Relaxed structures: Na4OCl2

In Na4OCl2, every Na atom was replaced by K, Rb or Cs. Each began in the structure of Na4OCl2, and the atoms and the lattice relaxed within its symmetry.

Na4OCl2 (I4/mmm), relaxed in PBEsol (VASP):
{"group": "I4/mmm", "cell": {"a": 4.421, "c": 14.174}, "sites": [["Cl", "4e", 0, 0, 0.3504], ["Na", "4c", 0, 0.5, 0], ["Na", "4e", 0, 0, 0.1588], ["O", "2a", 0, 0, 0]]}

Na4OCl2 (I4/mmm), relaxed in N12 (VASP):
{"group": "I4/mmm", "cell": {"a": 4.412, "c": 14.173}, "sites": [["Cl", "4e", 0, 0, 0.3494], ["Na", "4c", 0, 0.5, 0], ["Na", "4e", 0, 0, 0.1582], ["O", "2a", 0, 0, 0]]}

Na4OCl2 (I4/mmm), relaxed in LDA (SIESTA):
{"group": "I4/mmm", "cell": {"a": 4.332, "c": 13.905}, "sites": [["Cl", "4e", 0, 0, 0.3512], ["Na", "4c", 0, 0.5, 0], ["Na", "4e", 0, 0, 0.1593], ["O", "2a", 0, 0, 0]]}

K4OCl2 (I4/mmm), unstable to distortion according to a learned potential, relaxed in N12 (VASP):
{"group": "I4/mmm", "cell": {"a": 5.098, "c": 15.85}, "sites": [["Cl", "4e", 0, 0, 0.3569], ["K", "4c", 0, 0.5, 0], ["K", "4e", 0, 0, 0.1586], ["O", "2a", 0, 0, 0]]}

K4OCl2 (I4/mmm), unstable to distortion according to a learned potential, relaxed in LDA (SIESTA):
{"group": "I4/mmm", "cell": {"a": 4.928, "c": 15.351}, "sites": [["Cl", "4e", 0, 0, 0.3595], ["K", "4c", 0, 0.5, 0], ["K", "4e", 0, 0, 0.1606], ["O", "2a", 0, 0, 0]]}

Rb4OCl2 (I4/mmm), unstable to distortion according to a learned potential, relaxed in N12 (VASP):
{"group": "I4/mmm", "cell": {"a": 5.415, "c": 16.626}, "sites": [["Cl", "4e", 0, 0, 0.3594], ["O", "2a", 0, 0, 0], ["Rb", "4c", 0, 0.5, 0], ["Rb", "4e", 0, 0, 0.159]]}

Rb4OCl2 (I4/mmm), unstable to distortion according to a learned potential, relaxed in LDA (SIESTA):
{"group": "I4/mmm", "cell": {"a": 5.201, "c": 16.047}, "sites": [["Cl", "4e", 0, 0, 0.3621], ["O", "2a", 0, 0, 0], ["Rb", "4c", 0, 0.5, 0], ["Rb", "4e", 0, 0, 0.161]]}

Cs4OCl2 (I4/mmm), unstable to distortion according to a learned potential, relaxed in N12 (VASP):
{"group": "I4/mmm", "cell": {"a": 5.771, "c": 17.412}, "sites": [["Cl", "4e", 0, 0, 0.3636], ["Cs", "4c", 0, 0.5, 0], ["Cs", "4e", 0, 0, 0.1577], ["O", "2a", 0, 0, 0]]}

Cs4OCl2 (I4/mmm), unstable to distortion according to a learned potential, relaxed in LDA (SIESTA):
{"group": "I4/mmm", "cell": {"a": 5.471, "c": 16.75}, "sites": [["Cl", "4e", 0, 0, 0.3645], ["Cs", "4c", 0, 0.5, 0], ["Cs", "4e", 0, 0, 0.1602], ["O", "2a", 0, 0, 0]]}
